Relaxed point defects in Zr4BiC3 (P63/mmc)

Each is one defect in a periodic cell, named by the atoms that it adds and removes. Nearby atoms may have rearranged, and its site needn't be the most stable one. Unless it was free, the lattice is the bulk crystal's, which may come from another functional.

Cu in place of one Zr atom (Bi14C42CuZr55), relaxed in r2SCAN:
112
Lattice="-8.4991 -2.9442 0 6.7993 -5.8883 0 0 0 25.3332" pbc="T T T"
C -3.399 -5.884 0.003
C -0.001 -5.884 0.006
C 3.397 -5.891 0.006
C -5.096 -2.947 0.003
C -1.704 -2.945 0.003
C 1.704 -2.945 0.006
C 0 0 0.018
Zr -1.7 -6.871 1.288
Zr 1.696 -6.869 1.279
Zr -6.8 -3.925 1.288
Zr -3.4 -3.926 1.286
Zr 0.002 -3.923 1.279
Zr 3.401 -3.929 1.279
Zr -1.699 -0.981 1.288
C 0.055 -7.825 2.746
C 5.049 -4.872 2.746
C -0.005 -2.023 2.746
C -5.115 -4.896 2.769
C -1.702 -4.926 2.769
C 1.7 -4.907 2.779
C -3.382 -1.955 2.769
Cu 0 0 3.321
Zr -3.401 -5.918 3.871
Zr -0.005 -5.929 3.871
Zr 3.437 -5.872 3.871
Zr -5.124 -2.928 3.871
Zr -1.674 -2.931 3.871
Zr 1.667 -2.92 3.871
Bi 1.703 -6.874 6.331
Bi -3.4 -3.926 6.349
Bi -0.005 -3.926 6.331
Bi 3.402 -3.921 6.331
Bi -1.703 -6.91 6.355
Bi -6.833 -3.903 6.355
Bi -1.663 -0.964 6.355
Zr -3.393 -5.885 8.808
Zr -0.003 -5.888 8.803
Zr 3.401 -5.891 8.803
Zr -5.1 -2.952 8.808
Zr -1.706 -2.94 8.808
Zr 1.701 -2.942 8.803
Zr 0 0 8.797
C 0.002 -7.849 9.926
C -5.1 -4.906 9.928
C -1.7 -4.908 9.928
C 1.7 -4.907 9.922
C 5.097 -4.906 9.926
C -3.399 -1.963 9.928
C 0 -1.966 9.926
Zr -1.698 -6.871 11.387
Zr 1.699 -6.87 11.387
Zr -6.801 -3.926 11.387
Zr -3.4 -3.926 11.392
Zr 0.001 -3.925 11.387
Zr 3.4 -3.927 11.387
Zr -1.7 -0.98 11.387
C -3.4 -5.889 12.677
C 0 -5.889 12.677
C 3.4 -5.888 12.677
C -5.1 -2.944 12.677
C -1.7 -2.944 12.677
C 1.7 -2.944 12.677
C 0 0 12.674
Zr 0 -7.852 13.972
Zr -5.101 -4.907 13.971
Zr -1.699 -4.908 13.971
Zr 1.7 -4.907 13.97
Zr 5.1 -4.906 13.972
Zr -3.399 -1.962 13.971
Zr -0.001 -1.963 13.972
C -1.7 -6.869 15.425
C 1.7 -6.869 15.424
C -6.799 -3.925 15.425
C -3.4 -3.926 15.426
C 0 -3.926 15.424
C 3.399 -3.925 15.424
C -1.7 -0.982 15.425
Zr -3.399 -5.888 16.554
Zr 0.001 -5.888 16.554
Zr 3.399 -5.888 16.554
Zr -5.099 -2.945 16.554
Zr -1.7 -2.944 16.554
Zr 1.7 -2.945 16.554
Zr 0 0 16.553
Bi -0.001 -7.851 19
Bi -5.099 -4.907 19.002
Bi -1.7 -4.906 19.002
Bi 1.7 -4.907 18.997
Bi 5.1 -4.908 19
Bi -3.4 -1.963 19.002
Bi 0.001 -1.962 19
Zr -3.401 -5.889 21.452
Zr -0.005 -5.888 21.452
Zr 3.402 -5.892 21.452
Zr -5.099 -2.943 21.452
Zr -1.699 -2.945 21.452
Zr 1.702 -2.94 21.452
Zr 0 0 21.456
C -1.699 -6.87 22.586
C 1.701 -6.869 22.585
C -6.8 -3.926 22.586
C -3.4 -3.926 22.582
C 0.001 -3.927 22.585
C 3.398 -3.926 22.585
C -1.7 -0.981 22.586
Zr 0 -7.854 24.03
Zr -5.1 -4.907 24.03
Zr -1.699 -4.908 24.03
Zr 1.7 -4.907 24.022
Zr 5.102 -4.905 24.03
Zr -3.399 -1.962 24.03
Zr -0.003 -1.961 24.03

Cu in place of one C atom (Bi14C41CuZr56), relaxed in r2SCAN:
112
Lattice="-8.4991 -2.9442 0 6.7993 -5.8883 0 0 0 25.3332" pbc="T T T"
Zr -1.764 -6.834 1.234
Zr 1.763 -6.832 1.234
Zr -6.798 -3.999 1.234
Zr -3.397 -3.923 1.269
Zr -0.003 -3.924 1.269
Zr 3.4 -3.926 1.28
Zr -1.699 -0.985 1.269
C -5.061 -4.938 2.742
C -1.706 -4.883 2.736
C 1.708 -4.859 2.742
C 5.054 -4.924 2.742
C -3.376 -1.969 2.736
C -0.017 -1.98 2.736
Cu 0 -7.851 2.931
Zr -3.361 -5.928 3.863
Zr 3.346 -5.902 3.863
Zr -1.7 -2.944 3.87
Zr 1.715 -2.891 3.863
Zr 0.004 -5.677 3.991
Zr -4.918 -3.054 3.991
Zr -0.185 -0.102 3.991
Bi 3.4 -3.926 6.333
Bi -1.681 -6.879 6.355
Bi 1.682 -6.881 6.355
Bi -3.34 -3.988 6.371
Bi -6.8 -3.905 6.355
Bi 0.025 -3.843 6.371
Bi -1.784 -1.001 6.371
Zr -3.397 -5.896 8.811
Zr 0.004 -5.883 8.8
Zr 3.392 -5.887 8.811
Zr 6.793 -5.887 8.8
Zr -5.097 -2.95 8.8
Zr -1.7 -2.944 8.816
Zr 1.705 -2.938 8.811
C 0 -7.851 9.925
C -5.099 -4.905 9.936
C -1.701 -4.91 9.93
C 1.698 -4.908 9.936
C 5.101 -4.908 9.936
C -3.402 -1.96 9.93
C 0.003 -1.962 9.93
Zr -1.698 -6.871 11.384
Zr 1.698 -6.87 11.384
Zr -6.799 -3.923 11.384
Zr -3.4 -3.928 11.386
Zr 0.002 -3.925 11.386
Zr 3.4 -3.926 11.386
Zr -1.701 -0.98 11.386
C -3.4 -5.888 12.679
C 0 -5.889 12.675
C 3.4 -5.889 12.679
C -5.1 -2.944 12.675
C -1.7 -2.944 12.677
C 1.699 -2.945 12.679
C 0.001 0 12.675
Zr 0 -7.851 13.969
Zr -5.1 -4.907 13.968
Zr -1.699 -4.907 13.969
Zr 1.7 -4.907 13.968
Zr 5.099 -4.906 13.968
Zr -3.4 -1.963 13.969
Zr 0 -1.962 13.969
C -1.701 -6.87 15.419
C 1.7 -6.869 15.419
C -6.799 -3.926 15.419
C -3.4 -3.926 15.421
C 0 -3.926 15.421
C 3.4 -3.926 15.42
C -1.7 -0.981 15.421
Zr -1.7 -8.831 16.549
Zr -3.4 -5.888 16.549
Zr 0.001 -5.889 16.549
Zr 3.4 -5.889 16.549
Zr -5.101 -2.945 16.549
Zr 1.699 -2.944 16.549
Zr -1.7 -2.944 16.551
Bi 0 -7.851 18.984
Bi -5.096 -4.907 18.986
Bi -1.697 -4.908 18.987
Bi 1.698 -4.904 18.986
Bi 5.098 -4.91 18.986
Bi -3.402 -1.964 18.987
Bi 0 -1.96 18.987
Zr -3.396 -5.891 21.427
Zr -0.001 -5.889 21.433
Zr 3.395 -5.891 21.427
Zr -5.099 -2.942 21.433
Zr -1.7 -2.944 21.419
Zr 1.7 -2.939 21.427
Zr 0.001 -0.001 21.433
C -1.699 -6.87 22.566
C 1.699 -6.871 22.566
C -6.8 -3.925 22.566
C -3.404 -3.926 22.563
C 0.003 -3.929 22.563
C 3.4 -3.926 22.562
C -1.698 -0.977 22.563
Zr 0 -7.851 24.021
Zr -5.089 -4.909 23.995
Zr -1.695 -4.897 23.997
Zr 1.696 -4.897 23.995
Zr 5.093 -4.915 23.995
Zr -3.393 -1.972 23.997
Zr -0.011 -1.964 23.997
C -3.394 -5.89 25.311
C -0.001 -5.888 25.324
C 3.395 -5.893 25.311
C -5.099 -2.944 25.324
C -1.7 -2.944 25.31
C 1.699 -2.938 25.311
C 0 -0.001 25.324

Cu in place of one Bi atom (Bi13C42CuZr56), relaxed in r2SCAN:
112
Lattice="-8.4991 -2.9442 0 6.7993 -5.8883 0 0 0 25.3332" pbc="T T T"
C -3.401 -5.889 0.012
C 0 -5.887 0.012
C 3.4 -5.888 0.014
C -5.099 -2.944 0.014
C -1.7 -2.944 0.014
C 1.7 -2.944 0.019
C 0.001 -0.001 0.012
Zr -1.7 -6.87 1.293
Zr 1.698 -6.869 1.304
Zr -6.801 -3.927 1.308
Zr -3.4 -3.927 1.304
Zr 0.002 -3.926 1.308
Zr 3.399 -3.923 1.308
Zr -1.698 -0.981 1.304
C 0.008 -7.857 2.757
C -5.091 -4.915 2.784
C -1.699 -4.897 2.757
C 1.689 -4.91 2.784
C 5.09 -4.911 2.757
C -3.4 -1.963 2.768
C 0.003 -1.951 2.784
Zr -1.695 -8.786 3.9
Zr -3.362 -5.916 3.9
Zr -0.042 -5.907 3.9
Zr 3.396 -5.892 3.891
Zr -5.095 -2.945 3.891
Zr -1.701 -2.94 3.891
Zr 1.7 -2.944 3.911
Cu -1.7 -6.87 6.333
Bi 1.59 -6.866 6.333
Bi -3.348 -4.023 6.333
Bi -0.057 -3.984 6.333
Bi 3.479 -3.945 6.333
Bi -6.822 -3.847 6.333
Bi -1.642 -0.888 6.333
Zr -1.695 -8.786 8.767
Zr -3.362 -5.916 8.767
Zr -0.042 -5.907 8.767
Zr 3.396 -5.892 8.776
Zr -5.095 -2.945 8.776
Zr -1.701 -2.94 8.776
Zr 1.7 -2.944 8.756
C 0.008 -7.857 9.91
C -5.091 -4.915 9.882
C -1.699 -4.897 9.91
C 1.689 -4.91 9.882
C 5.09 -4.911 9.91
C -3.4 -1.963 9.899
C 0.003 -1.951 9.882
Zr -1.7 -6.87 11.373
Zr 1.698 -6.869 11.363
Zr -6.801 -3.927 11.359
Zr -3.4 -3.927 11.363
Zr 0.002 -3.926 11.359
Zr 3.399 -3.923 11.359
Zr -1.698 -0.981 11.363
C 1.7 -2.944 12.648
C -3.401 -5.889 12.655
C 0 -5.887 12.655
C 3.4 -5.888 12.652
C -5.099 -2.944 12.652
C -1.7 -2.944 12.652
C 0.001 -0.001 12.655
Zr 0.001 -7.853 13.952
Zr -5.1 -4.906 13.95
Zr -1.699 -4.905 13.952
Zr 1.701 -4.906 13.95
Zr 5.098 -4.907 13.952
Zr -3.4 -1.963 13.95
Zr 0 -1.964 13.95
C -1.7 -6.87 15.409
C 1.699 -6.87 15.407
C -6.799 -3.925 15.407
C -3.399 -3.926 15.407
C -0.001 -3.926 15.407
C 3.4 -3.926 15.407
C -1.7 -0.981 15.407
Zr -3.4 -5.887 16.537
Zr 0.001 -5.889 16.537
Zr 3.399 -5.888 16.537
Zr -5.099 -2.945 16.537
Zr -1.699 -2.943 16.537
Zr 1.7 -2.944 16.537
Zr -0.001 -0.001 16.537
Bi -0.001 -7.85 19
Bi -5.1 -4.906 19
Bi -1.7 -4.908 19
Bi 1.701 -4.907 19
Bi 5.101 -4.907 19
Bi -3.4 -1.963 19
Bi 0 -1.964 19
Zr -3.4 -5.887 21.463
Zr 0.001 -5.889 21.463
Zr 3.399 -5.888 21.463
Zr -5.099 -2.945 21.463
Zr -1.699 -2.943 21.463
Zr 1.7 -2.944 21.463
Zr -0.001 -0.001 21.463
C -1.7 -6.87 22.59
C 1.699 -6.87 22.593
C -6.799 -3.925 22.592
C -3.399 -3.926 22.593
C -0.001 -3.926 22.592
C 3.4 -3.926 22.592
C -1.7 -0.981 22.593
Zr 0.001 -7.853 24.048
Zr -5.1 -4.906 24.049
Zr -1.699 -4.905 24.048
Zr 1.701 -4.906 24.049
Zr 5.098 -4.907 24.048
Zr -3.4 -1.963 24.049
Zr 0 -1.964 24.049
